Relaxed structures from a DFT study of these cases:
- a single Ir adatom on bare ZrN(100)
- a 2-atom Ir cluster on bare ZrN(100)
- a 3-atom Ir cluster on bare ZrN(100)
- a 4-atom Ir cluster on bare ZrN(100)
- a 5-atom Ir cluster on bare ZrN(100)
- a 6-atom Ir cluster on bare ZrN(100)

They can include metastable forms and reference structures, such as a clean host or a free molecule. Learned potentials proposed many of the starting structures, and made any amorphous part.

A slab (Ir5N52Zr52), relaxed in RPBE with the first 52 atoms held:
109
Lattice="11.6696 0 0 0 11.6696 0 0 0 25.4" pbc="T T F"
N 0 0 2
Zr 2.244 0.449 2
N 4.488 0.898 2
Zr 6.732 1.346 2
N 8.977 1.795 2
Zr 11.221 2.244 2
N 1.795 2.693 2
Zr 4.04 3.142 2
N 6.284 3.591 2
Zr 8.528 4.04 2
N 10.772 4.488 2
Zr 1.346 4.937 2
N 3.591 5.386 2
Zr 5.835 5.835 2
N 8.079 6.284 2
Zr 10.323 6.732 2
N 0.898 7.181 2
Zr 3.142 7.63 2
N 5.386 8.079 2
Zr 7.63 8.528 2
N 9.874 8.977 2
Zr 0.449 9.425 2
N 2.693 9.874 2
Zr 4.937 10.323 2
N 7.181 10.772 2
Zr 9.425 11.221 2
Zr 0 0 4.289
N 2.244 0.449 4.289
Zr 4.488 0.898 4.289
N 6.732 1.346 4.289
Zr 8.977 1.795 4.289
N 11.221 2.244 4.289
Zr 1.795 2.693 4.289
N 4.04 3.142 4.289
Zr 6.284 3.591 4.289
N 8.528 4.04 4.289
Zr 10.772 4.488 4.289
N 1.346 4.937 4.289
Zr 3.591 5.386 4.289
N 5.835 5.835 4.289
Zr 8.079 6.284 4.289
N 10.323 6.732 4.289
Zr 0.898 7.181 4.289
N 3.142 7.63 4.289
Zr 5.386 8.079 4.289
N 7.63 8.528 4.289
Zr 9.874 8.977 4.289
N 0.449 9.425 4.289
Zr 2.693 9.874 4.289
N 4.937 10.323 4.289
Zr 7.181 10.772 4.289
N 9.425 11.221 4.289
N 0.001 0.007 6.647
Zr 2.26 0.465 6.599
Zr 6.723 1.345 6.642
Zr 11.218 2.251 6.61
Zr 4.033 3.161 6.611
N 6.283 3.598 6.629
Zr 8.535 4.029 6.6
Zr 1.37 4.935 6.621
Zr 5.82 5.854 6.571
Zr 10.32 6.723 6.589
Zr 3.172 7.607 6.599
Zr 7.606 8.525 6.607
Zr 0.448 9.425 6.63
Zr 4.943 10.305 6.63
Zr 9.409 11.228 6.605
N 4.488 0.888 6.709
N 8.978 1.785 6.707
N 1.789 2.693 6.705
N 10.787 4.492 6.705
N 3.59 5.395 6.67
N 8.086 6.29 6.703
N 0.905 7.175 6.656
N 5.382 8.081 6.712
N 9.858 8.975 6.65
N 2.7 9.869 6.662
N 7.176 10.764 6.725
N 3.983 3.165 8.727
N 8.592 4.034 8.713
N 5.878 5.835 8.709
N 6.733 1.293 8.799
Zr 0.884 7.205 8.828
Zr 9.892 8.985 8.832
Zr 2.667 9.864 8.838
Zr 0.01 11.639 8.827
N 2.235 0.415 8.927
N 10.338 6.749 8.925
N 3.088 7.651 8.891
N 11.244 2.229 8.958
Zr 1.799 2.694 8.988
Zr 6.273 3.674 8.957
Zr 10.769 4.502 8.981
N 1.336 4.954 8.963
Zr 8.106 6.301 8.985
N 7.624 8.507 9.017
N 0.448 9.421 9.017
N 4.92 10.289 8.974
Zr 7.179 10.754 8.977
N 9.437 11.22 8.966
Zr 4.476 0.869 9.051
Zr 8.999 1.771 9.054
Zr 5.369 7.988 9.173
Zr 3.623 5.437 9.283
Ir 4.186 3.05 10.698
Ir 8.305 4.075 10.686
Ir 6.703 1.765 10.767
Ir 4.691 6.527 11.385
Ir 6.047 4.426 11.717

A slab (Ir5N52Zr52), relaxed in PBEsol with the first 52 atoms held:
109
Lattice="11.6696 0 0 0 11.6696 0 0 0 25.4" pbc="T T F"
N 0 0 2
Zr 2.244 0.449 2
N 4.488 0.898 2
Zr 6.732 1.346 2
N 8.977 1.795 2
Zr 11.221 2.244 2
N 1.795 2.693 2
Zr 4.04 3.142 2
N 6.284 3.591 2
Zr 8.528 4.04 2
N 10.772 4.488 2
Zr 1.346 4.937 2
N 3.591 5.386 2
Zr 5.835 5.835 2
N 8.079 6.284 2
Zr 10.323 6.732 2
N 0.898 7.181 2
Zr 3.142 7.63 2
N 5.386 8.079 2
Zr 7.63 8.528 2
N 9.874 8.977 2
Zr 0.449 9.425 2
N 2.693 9.874 2
Zr 4.937 10.323 2
N 7.181 10.772 2
Zr 9.425 11.221 2
Zr 0 0 4.289
N 2.244 0.449 4.289
Zr 4.488 0.898 4.289
N 6.732 1.346 4.289
Zr 8.977 1.795 4.289
N 11.221 2.244 4.289
Zr 1.795 2.693 4.289
N 4.04 3.142 4.289
Zr 6.284 3.591 4.289
N 8.528 4.04 4.289
Zr 10.772 4.488 4.289
N 1.346 4.937 4.289
Zr 3.591 5.386 4.289
N 5.835 5.835 4.289
Zr 8.079 6.284 4.289
N 10.323 6.732 4.289
Zr 0.898 7.181 4.289
N 3.142 7.63 4.289
Zr 5.386 8.079 4.289
N 7.63 8.528 4.289
Zr 9.874 8.977 4.289
N 0.449 9.425 4.289
Zr 2.693 9.874 4.289
N 4.937 10.323 4.289
Zr 7.181 10.772 4.289
N 9.425 11.221 4.289
Zr 2.259 0.465 6.547
Zr 4.031 3.159 6.547
Zr 8.54 4.027 6.542
Zr 5.819 5.859 6.511
Zr 10.323 6.722 6.536
N 0.001 0.002 6.59
N 4.487 0.886 6.641
Zr 6.723 1.343 6.591
N 8.976 1.783 6.641
Zr 11.215 2.249 6.554
N 1.785 2.692 6.633
N 6.284 3.599 6.554
N 10.787 4.49 6.634
Zr 1.366 4.935 6.558
N 3.592 5.398 6.63
N 8.092 6.289 6.631
N 0.904 7.179 6.598
Zr 3.171 7.61 6.551
Zr 7.608 8.524 6.553
N 9.864 8.975 6.592
Zr 0.449 9.425 6.558
N 2.696 9.871 6.604
Zr 4.941 10.305 6.57
Zr 9.409 11.229 6.551
N 5.383 8.08 6.659
N 7.177 10.764 6.65
N 3.969 3.149 8.621
N 8.607 4.037 8.621
N 5.919 5.831 8.618
N 6.734 1.28 8.727
Zr 0.888 7.2 8.734
Zr 9.889 8.982 8.731
Zr 2.673 9.865 8.744
Zr 0.006 11.645 8.73
N 2.231 0.411 8.827
N 11.241 2.226 8.845
Zr 6.275 3.681 8.812
N 1.327 4.949 8.841
N 10.342 6.751 8.821
N 3.077 7.661 8.805
Zr 7.179 10.752 8.847
Zr 4.475 0.869 8.918
Zr 8.998 1.767 8.918
Zr 1.79 2.691 8.858
Zr 10.774 4.501 8.851
Zr 8.104 6.298 8.86
N 7.631 8.505 8.883
N 0.446 9.421 8.88
N 4.921 10.296 8.859
N 9.437 11.214 8.858
Zr 5.376 7.989 8.996
Zr 3.61 5.422 9.055
Ir 4.201 3.069 10.537
Ir 8.291 4.052 10.54
Ir 6.68 1.846 10.631
Ir 4.679 6.466 11.133
Ir 6.045 4.44 11.489

A slab (Ir5N52Zr52), relaxed in RPBE with the first 52 atoms held:
109
Lattice="11.6696 0 0 0 11.6696 0 0 0 25.4" pbc="T T F"
N 0 0 2
Zr 2.244 0.449 2
N 4.488 0.898 2
Zr 6.732 1.346 2
N 8.977 1.795 2
Zr 11.221 2.244 2
N 1.795 2.693 2
Zr 4.04 3.142 2
N 6.284 3.591 2
Zr 8.528 4.04 2
N 10.772 4.488 2
Zr 1.346 4.937 2
N 3.591 5.386 2
Zr 5.835 5.835 2
N 8.079 6.284 2
Zr 10.323 6.732 2
N 0.898 7.181 2
Zr 3.142 7.63 2
N 5.386 8.079 2
Zr 7.63 8.528 2
N 9.874 8.977 2
Zr 0.449 9.425 2
N 2.693 9.874 2
Zr 4.937 10.323 2
N 7.181 10.772 2
Zr 9.425 11.221 2
Zr 0 0 4.289
N 2.244 0.449 4.289
Zr 4.488 0.898 4.289
N 6.732 1.346 4.289
Zr 8.977 1.795 4.289
N 11.221 2.244 4.289
Zr 1.795 2.693 4.289
N 4.04 3.142 4.289
Zr 6.284 3.591 4.289
N 8.528 4.04 4.289
Zr 10.772 4.488 4.289
N 1.346 4.937 4.289
Zr 3.591 5.386 4.289
N 5.835 5.835 4.289
Zr 8.079 6.284 4.289
N 10.323 6.732 4.289
Zr 0.898 7.181 4.289
N 3.142 7.63 4.289
Zr 5.386 8.079 4.289
N 7.63 8.528 4.289
Zr 9.874 8.977 4.289
N 0.449 9.425 4.289
Zr 2.693 9.874 4.289
N 4.937 10.323 4.289
Zr 7.181 10.772 4.289
N 9.425 11.221 4.289
N 11.659 0.001 6.648
Zr 2.244 0.449 6.639
N 4.499 0.896 6.648
Zr 6.737 1.348 6.603
Zr 11.216 2.252 6.6
N 1.797 2.704 6.648
Zr 4.047 3.146 6.6
Zr 8.529 4.026 6.592
Zr 1.345 4.941 6.604
Zr 5.821 5.833 6.592
N 8.079 6.284 6.609
Zr 10.337 6.734 6.592
Zr 3.144 7.626 6.604
Zr 7.629 8.542 6.592
Zr 0.441 9.421 6.6
N 2.692 9.864 6.648
Zr 4.942 10.316 6.6
Zr 9.421 11.219 6.604
N 8.979 1.787 6.721
N 6.28 3.581 6.707
N 10.782 4.484 6.708
N 3.583 5.383 6.721
N 0.906 7.184 6.721
N 5.376 8.083 6.708
N 9.878 8.986 6.707
N 7.178 10.78 6.721
N 8.542 3.983 8.728
N 5.778 5.82 8.728
N 10.38 6.747 8.728
N 7.616 8.585 8.728
Zr 0.03 0.015 8.833
Zr 4.459 0.883 8.833
Zr 1.81 2.663 8.833
Zr 2.678 9.904 8.833
Zr 8.079 6.284 8.859
N 2.244 0.449 9.041
N 6.722 1.323 8.964
Zr 8.984 1.806 8.979
N 11.24 2.245 8.96
N 4.041 3.123 8.96
N 1.37 4.927 8.964
Zr 3.601 5.378 8.979
Zr 0.887 7.189 8.979
N 3.118 7.641 8.964
N 0.448 9.444 8.96
N 4.918 10.322 8.96
Zr 7.174 10.762 8.979
N 9.436 11.245 8.964
Zr 6.269 3.564 9.053
Zr 10.799 4.474 9.053
Zr 5.359 8.094 9.053
Zr 9.889 9.004 9.053
Ir 8.473 4.333 10.711
Ir 6.128 5.89 10.711
Ir 10.03 6.678 10.711
Ir 7.685 8.235 10.712
Ir 8.079 6.284 12.448

A slab (Ir5N52Zr52), relaxed in PBEsol with the first 52 atoms held:
109
Lattice="11.6696 0 0 0 11.6696 0 0 0 25.4" pbc="T T F"
N 0 0 2
Zr 2.244 0.449 2
N 4.488 0.898 2
Zr 6.732 1.346 2
N 8.977 1.795 2
Zr 11.221 2.244 2
N 1.795 2.693 2
Zr 4.04 3.142 2
N 6.284 3.591 2
Zr 8.528 4.04 2
N 10.772 4.488 2
Zr 1.346 4.937 2
N 3.591 5.386 2
Zr 5.835 5.835 2
N 8.079 6.284 2
Zr 10.323 6.732 2
N 0.898 7.181 2
Zr 3.142 7.63 2
N 5.386 8.079 2
Zr 7.63 8.528 2
N 9.874 8.977 2
Zr 0.449 9.425 2
N 2.693 9.874 2
Zr 4.937 10.323 2
N 7.181 10.772 2
Zr 9.425 11.221 2
Zr 0 0 4.289
N 2.244 0.449 4.289
Zr 4.488 0.898 4.289
N 6.732 1.346 4.289
Zr 8.977 1.795 4.289
N 11.221 2.244 4.289
Zr 1.795 2.693 4.289
N 4.04 3.142 4.289
Zr 6.284 3.591 4.289
N 8.528 4.04 4.289
Zr 10.772 4.488 4.289
N 1.346 4.937 4.289
Zr 3.591 5.386 4.289
N 5.835 5.835 4.289
Zr 8.079 6.284 4.289
N 10.323 6.732 4.289
Zr 0.898 7.181 4.289
N 3.142 7.63 4.289
Zr 5.386 8.079 4.289
N 7.63 8.528 4.289
Zr 9.874 8.977 4.289
N 0.449 9.425 4.289
Zr 2.693 9.874 4.289
N 4.937 10.323 4.289
Zr 7.181 10.772 4.289
N 9.425 11.221 4.289
Zr 6.736 1.349 6.549
Zr 11.216 2.25 6.546
Zr 4.046 3.147 6.546
Zr 8.529 4.024 6.542
Zr 1.345 4.941 6.549
Zr 5.819 5.834 6.542
N 8.079 6.284 6.536
Zr 10.338 6.734 6.542
Zr 3.144 7.626 6.549
Zr 7.629 8.543 6.542
Zr 0.443 9.421 6.546
Zr 4.942 10.317 6.546
Zr 9.421 11.219 6.549
N 11.662 0.001 6.591
Zr 2.244 0.449 6.558
N 4.496 0.897 6.591
N 1.796 2.701 6.591
N 6.277 3.58 6.641
N 10.783 4.482 6.641
N 5.375 8.085 6.641
N 9.88 8.987 6.641
N 2.692 9.867 6.591
N 8.979 1.786 6.651
N 3.582 5.384 6.651
N 0.907 7.184 6.651
N 7.179 10.781 6.651
N 8.543 3.975 8.637
N 5.77 5.82 8.637
N 10.387 6.748 8.637
N 7.615 8.592 8.637
Zr 0.024 0.012 8.733
Zr 4.465 0.886 8.733
Zr 1.807 2.669 8.733
Zr 8.079 6.283 8.734
Zr 2.681 9.898 8.733
N 11.241 2.243 8.85
N 4.039 3.122 8.849
N 0.45 9.446 8.85
N 4.917 10.324 8.849
N 2.244 0.449 8.898
N 6.72 1.324 8.853
Zr 8.984 1.803 8.856
Zr 6.268 3.565 8.92
Zr 10.798 4.473 8.92
N 1.369 4.925 8.853
Zr 3.598 5.379 8.856
Zr 0.89 7.189 8.856
N 3.119 7.643 8.853
Zr 5.36 8.095 8.92
Zr 9.89 9.003 8.92
Zr 7.174 10.765 8.856
N 9.438 11.244 8.853
Ir 8.467 4.366 10.566
Ir 6.162 5.896 10.566
Ir 9.996 6.671 10.567
Ir 7.691 8.2 10.566
Ir 8.079 6.284 12.255

A slab (Ir6N52Zr52, net moment 1.2 μB), relaxed in r2SCAN+rVV10 with the first 52 atoms held:
110
Lattice="11.6696 0 0 0 11.6696 0 0 0 25.4" pbc="T T F"
N 0 0 2
Zr 2.244 0.449 2
N 4.488 0.898 2
Zr 6.732 1.346 2
N 8.977 1.795 2
Zr 11.221 2.244 2
N 1.795 2.693 2
Zr 4.04 3.142 2
N 6.284 3.591 2
Zr 8.528 4.04 2
N 10.772 4.488 2
Zr 1.346 4.937 2
N 3.591 5.386 2
Zr 5.835 5.835 2
N 8.079 6.284 2
Zr 10.323 6.732 2
N 0.898 7.181 2
Zr 3.142 7.63 2
N 5.386 8.079 2
Zr 7.63 8.528 2
N 9.874 8.977 2
Zr 0.449 9.425 2
N 2.693 9.874 2
Zr 4.937 10.323 2
N 7.181 10.772 2
Zr 9.425 11.221 2
Zr 0 0 4.289
N 2.244 0.449 4.289
Zr 4.488 0.898 4.289
N 6.732 1.346 4.289
Zr 8.977 1.795 4.289
N 11.221 2.244 4.289
Zr 1.795 2.693 4.289
N 4.04 3.142 4.289
Zr 6.284 3.591 4.289
N 8.528 4.04 4.289
Zr 10.772 4.488 4.289
N 1.346 4.937 4.289
Zr 3.591 5.386 4.289
N 5.835 5.835 4.289
Zr 8.079 6.284 4.289
N 10.323 6.732 4.289
Zr 0.898 7.181 4.289
N 3.142 7.63 4.289
Zr 5.386 8.079 4.289
N 7.63 8.528 4.289
Zr 9.874 8.977 4.289
N 0.449 9.425 4.289
Zr 2.693 9.874 4.289
N 4.937 10.323 4.289
Zr 7.181 10.772 4.289
N 9.425 11.221 4.289
Zr 8.524 4.07 6.54
Zr 2.233 0.459 6.577
Zr 6.728 1.356 6.569
N 8.973 1.802 6.592
Zr 11.221 2.25 6.568
Zr 4.052 3.136 6.573
N 6.276 3.598 6.631
N 10.773 4.502 6.631
Zr 1.321 4.919 6.557
Zr 5.891 5.814 6.571
N 8.08 6.285 6.64
Zr 10.283 6.71 6.59
Zr 3.15 7.631 6.586
N 5.4 8.072 6.648
Zr 7.647 8.495 6.614
Zr 0.429 9.437 6.57
N 2.698 9.882 6.632
Zr 4.965 10.337 6.563
Zr 9.414 11.22 6.618
N 4.477 0.892 6.673
N 1.804 2.696 6.672
N 3.597 5.38 6.653
N 0.885 7.18 6.652
N 9.872 8.967 6.694
N 7.186 10.757 6.675
N 11.668 11.663 6.674
N 8.53 4.032 8.633
N 6.691 1.332 8.657
N 11.261 2.245 8.655
N 9.43 11.162 8.746
N 4.002 3.156 8.847
N 1.371 4.961 8.831
Zr 3.582 5.409 8.791
N 5.813 5.86 8.834
Zr 0.926 7.196 8.792
Zr 5.391 8.053 8.798
Zr 2.707 9.844 8.779
N 2.269 0.428 8.871
Zr 4.489 0.891 8.938
Zr 8.96 1.879 8.898
Zr 1.784 2.704 8.94
N 10.341 6.777 8.855
N 3.152 7.619 8.936
N 7.624 8.486 8.91
Zr 9.858 8.963 8.921
N 0.458 9.423 8.886
N 4.938 10.293 8.858
Zr 7.17 10.769 9.026
Zr 0.009 11.663 9.016
Zr 6.261 3.6 9.118
Zr 10.783 4.511 9.115
Zr 8.115 6.063 9.377
Ir 6.792 1.377 10.619
Ir 11.149 2.266 10.615
Ir 9.327 0.069 10.68
Ir 7.15 4.372 11.379
Ir 9.659 4.877 11.381
Ir 8.833 2.494 11.596

A slab (Ir6N52Zr52, net moment 0.8 μB), relaxed in r2SCAN+rVV10 with the first 52 atoms held:
110
Lattice="11.6696 0 0 0 11.6696 0 0 0 25.4" pbc="T T F"
N 0 0 2
Zr 2.244 0.449 2
N 4.488 0.898 2
Zr 6.732 1.346 2
N 8.977 1.795 2
Zr 11.221 2.244 2
N 1.795 2.693 2
Zr 4.04 3.142 2
N 6.284 3.591 2
Zr 8.528 4.04 2
N 10.772 4.488 2
Zr 1.346 4.937 2
N 3.591 5.386 2
Zr 5.835 5.835 2
N 8.079 6.284 2
Zr 10.323 6.732 2
N 0.898 7.181 2
Zr 3.142 7.63 2
N 5.386 8.079 2
Zr 7.63 8.528 2
N 9.874 8.977 2
Zr 0.449 9.425 2
N 2.693 9.874 2
Zr 4.937 10.323 2
N 7.181 10.772 2
Zr 9.425 11.221 2
Zr 0 0 4.289
N 2.244 0.449 4.289
Zr 4.488 0.898 4.289
N 6.732 1.346 4.289
Zr 8.977 1.795 4.289
N 11.221 2.244 4.289
Zr 1.795 2.693 4.289
N 4.04 3.142 4.289
Zr 6.284 3.591 4.289
N 8.528 4.04 4.289
Zr 10.772 4.488 4.289
N 1.346 4.937 4.289
Zr 3.591 5.386 4.289
N 5.835 5.835 4.289
Zr 8.079 6.284 4.289
N 10.323 6.732 4.289
Zr 0.898 7.181 4.289
N 3.142 7.63 4.289
Zr 5.386 8.079 4.289
N 7.63 8.528 4.289
Zr 9.874 8.977 4.289
N 0.449 9.425 4.289
Zr 2.693 9.874 4.289
N 4.937 10.323 4.289
Zr 7.181 10.772 4.289
N 9.425 11.221 4.289
Zr 2.242 0.435 6.566
Zr 6.736 1.353 6.566
Zr 11.197 2.229 6.558
N 1.79 2.686 6.628
Zr 4.058 3.137 6.551
Zr 8.51 4.031 6.578
N 10.755 4.489 6.63
Zr 1.343 4.945 6.593
N 3.6 5.391 6.633
Zr 5.846 5.837 6.58
Zr 10.309 6.744 6.557
N 0.901 7.197 6.629
Zr 3.162 7.651 6.563
Zr 7.63 8.522 6.566
Zr 0.454 9.438 6.573
Zr 4.932 10.322 6.566
N 7.182 10.77 6.616
Zr 9.43 11.216 6.566
N 0.006 0.003 6.675
N 4.476 0.904 6.659
N 8.978 1.802 6.672
N 6.28 3.595 6.693
N 8.084 6.272 6.681
N 5.386 8.069 6.672
N 9.888 8.971 6.673
N 2.69 9.874 6.693
N 7.643 8.472 8.648
N 9.479 11.23 8.647
N 6.769 1.362 8.662
N 4.938 10.282 8.661
Zr 1.769 2.733 8.77
N 4.001 3.159 8.831
Zr 10.799 4.503 8.777
Zr 3.562 5.378 8.779
Zr 0.915 7.154 8.779
Zr 11.649 0.007 8.934
N 2.199 0.481 8.85
N 11.219 2.264 8.856
N 8.533 4.056 8.89
N 5.821 5.798 8.88
Zr 8.078 6.3 8.941
N 10.341 6.735 8.863
N 3.147 7.622 8.879
N 0.48 9.417 8.877
Zr 7.176 10.774 8.917
Zr 4.435 0.928 8.973
Zr 8.972 1.793 9.027
Zr 6.278 3.547 8.987
N 1.345 4.941 8.956
Zr 5.39 8.082 9.025
Zr 9.902 8.959 8.997
Zr 2.734 9.877 8.985
Ir 7.615 8.733 10.618
Ir 9.226 11.168 10.617
Ir 6.511 1.255 10.653
Ir 4.939 10.547 10.652
Ir 7.345 10.663 12.144
Ir 5.389 0.286 12.652

A slab (Ir6N52Zr52, net moment 1.1 μB), relaxed in r2SCAN+rVV10 with the first 52 atoms held:
110
Lattice="11.6696 0 0 0 11.6696 0 0 0 25.4" pbc="T T F"
N 0 0 2
Zr 2.244 0.449 2
N 4.488 0.898 2
Zr 6.732 1.346 2
N 8.977 1.795 2
Zr 11.221 2.244 2
N 1.795 2.693 2
Zr 4.04 3.142 2
N 6.284 3.591 2
Zr 8.528 4.04 2
N 10.772 4.488 2
Zr 1.346 4.937 2
N 3.591 5.386 2
Zr 5.835 5.835 2
N 8.079 6.284 2
Zr 10.323 6.732 2
N 0.898 7.181 2
Zr 3.142 7.63 2
N 5.386 8.079 2
Zr 7.63 8.528 2
N 9.874 8.977 2
Zr 0.449 9.425 2
N 2.693 9.874 2
Zr 4.937 10.323 2
N 7.181 10.772 2
Zr 9.425 11.221 2
Zr 0 0 4.289
N 2.244 0.449 4.289
Zr 4.488 0.898 4.289
N 6.732 1.346 4.289
Zr 8.977 1.795 4.289
N 11.221 2.244 4.289
Zr 1.795 2.693 4.289
N 4.04 3.142 4.289
Zr 6.284 3.591 4.289
N 8.528 4.04 4.289
Zr 10.772 4.488 4.289
N 1.346 4.937 4.289
Zr 3.591 5.386 4.289
N 5.835 5.835 4.289
Zr 8.079 6.284 4.289
N 10.323 6.732 4.289
Zr 0.898 7.181 4.289
N 3.142 7.63 4.289
Zr 5.386 8.079 4.289
N 7.63 8.528 4.289
Zr 9.874 8.977 4.289
N 0.449 9.425 4.289
Zr 2.693 9.874 4.289
N 4.937 10.323 4.289
Zr 7.181 10.772 4.289
N 9.425 11.221 4.289
Zr 2.236 0.46 6.565
N 4.49 0.91 6.628
Zr 6.742 1.357 6.561
Zr 11.224 2.233 6.552
Zr 4.04 3.148 6.575
Zr 8.516 4.042 6.552
N 10.772 4.488 6.6
Zr 1.359 4.935 6.552
Zr 5.835 5.828 6.575
Zr 10.32 6.743 6.552
Zr 3.132 7.62 6.561
N 5.384 8.067 6.628
Zr 7.638 8.517 6.565
Zr 0.439 9.426 6.571
N 2.68 9.874 6.627
Zr 4.937 10.323 6.604
N 7.194 10.772 6.627
Zr 9.435 11.22 6.571
N 8.975 1.786 6.678
N 1.809 2.688 6.67
N 6.277 3.59 6.692
N 3.597 5.387 6.692
N 8.066 6.288 6.67
N 0.9 7.19 6.678
N 9.869 8.983 6.692
N 0.005 11.663 6.692
N 11.269 2.224 8.65
N 8.494 4.071 8.649
N 1.38 4.906 8.649
N 10.275 6.753 8.65
Zr 4.508 0.871 8.783
Zr 5.366 8.106 8.783
Zr 2.718 9.887 8.782
Zr 7.156 10.759 8.782
Zr 0.006 0.027 8.941
N 2.268 0.448 8.876
N 6.742 1.333 8.871
N 4.073 3.131 8.886
Zr 6.313 3.599 8.944
Zr 10.772 4.488 8.855
Zr 3.561 5.377 8.944
N 5.801 5.845 8.886
N 3.132 7.643 8.871
N 7.606 8.528 8.876
Zr 9.869 8.95 8.941
N 0.457 9.448 8.883
N 9.417 11.198 8.883
Zr 8.968 1.776 8.982
Zr 1.812 2.683 9.008
Zr 8.063 6.293 9.008
Zr 0.906 7.201 8.981
N 4.937 10.323 8.967
Ir 11.107 2.428 10.652
Ir 8.745 3.997 10.651
Ir 1.13 4.98 10.651
Ir 10.437 6.549 10.652
Ir 10.108 3.487 12.615
Ir 11.436 5.49 12.615

A slab (Ir6N52Zr52, net moment 1.3 μB), relaxed in RPBE with the first 52 atoms held:
110
Lattice="11.6696 0 0 0 11.6696 0 0 0 25.4" pbc="T T F"
N 0 0 2
Zr 2.244 0.449 2
N 4.488 0.898 2
Zr 6.732 1.346 2
N 8.977 1.795 2
Zr 11.221 2.244 2
N 1.795 2.693 2
Zr 4.04 3.142 2
N 6.284 3.591 2
Zr 8.528 4.04 2
N 10.772 4.488 2
Zr 1.346 4.937 2
N 3.591 5.386 2
Zr 5.835 5.835 2
N 8.079 6.284 2
Zr 10.323 6.732 2
N 0.898 7.181 2
Zr 3.142 7.63 2
N 5.386 8.079 2
Zr 7.63 8.528 2
N 9.874 8.977 2
Zr 0.449 9.425 2
N 2.693 9.874 2
Zr 4.937 10.323 2
N 7.181 10.772 2
Zr 9.425 11.221 2
Zr 0 0 4.289
N 2.244 0.449 4.289
Zr 4.488 0.898 4.289
N 6.732 1.346 4.289
Zr 8.977 1.795 4.289
N 11.221 2.244 4.289
Zr 1.795 2.693 4.289
N 4.04 3.142 4.289
Zr 6.284 3.591 4.289
N 8.528 4.04 4.289
Zr 10.772 4.488 4.289
N 1.346 4.937 4.289
Zr 3.591 5.386 4.289
N 5.835 5.835 4.289
Zr 8.079 6.284 4.289
N 10.323 6.732 4.289
Zr 0.898 7.181 4.289
N 3.142 7.63 4.289
Zr 5.386 8.079 4.289
N 7.63 8.528 4.289
Zr 9.874 8.977 4.289
N 0.449 9.425 4.289
Zr 2.693 9.874 4.289
N 4.937 10.323 4.289
Zr 7.181 10.772 4.289
N 9.425 11.221 4.289
Zr 2.234 0.455 6.612
Zr 6.73 1.357 6.612
N 8.973 1.804 6.639
Zr 11.217 2.252 6.611
Zr 4.055 3.139 6.609
Zr 8.524 4.069 6.581
Zr 1.322 4.923 6.593
Zr 5.886 5.816 6.604
N 8.08 6.286 6.649
Zr 10.287 6.71 6.624
Zr 3.151 7.629 6.632
Zr 0.431 9.433 6.608
Zr 4.963 10.331 6.601
N 4.48 0.892 6.7
N 1.803 2.696 6.7
N 6.279 3.598 6.663
N 10.771 4.501 6.664
N 3.598 5.378 6.674
N 0.883 7.179 6.673
N 5.401 8.07 6.668
Zr 7.645 8.494 6.653
N 9.872 8.966 6.723
N 2.697 9.881 6.652
N 7.186 10.757 6.711
Zr 9.415 11.221 6.664
N 11.667 11.664 6.708
N 6.687 1.331 8.729
N 11.264 2.249 8.726
N 8.525 4.051 8.71
Zr 3.581 5.412 8.84
Zr 0.932 7.196 8.843
Zr 5.387 8.049 8.848
Zr 2.709 9.839 8.829
N 9.431 11.163 8.819
N 2.268 0.428 8.947
N 4.006 3.156 8.921
N 1.369 4.961 8.909
N 5.825 5.855 8.919
N 10.329 6.768 8.939
N 4.938 10.291 8.937
Zr 4.48 0.888 8.982
Zr 8.959 1.878 8.982
Zr 1.793 2.711 8.984
N 3.151 7.62 9.022
N 7.626 8.475 8.991
Zr 9.861 8.952 8.971
N 0.46 9.42 8.965
Zr 7.165 10.756 9.081
Zr 0.018 11.654 9.067
Zr 6.26 3.607 9.204
Zr 10.78 4.519 9.2
Zr 8.111 6.072 9.497
Ir 6.788 1.372 10.718
Ir 11.156 2.261 10.714
Ir 9.334 0.043 10.787
Ir 7.133 4.376 11.529
Ir 9.672 4.889 11.53
Ir 8.838 2.476 11.749
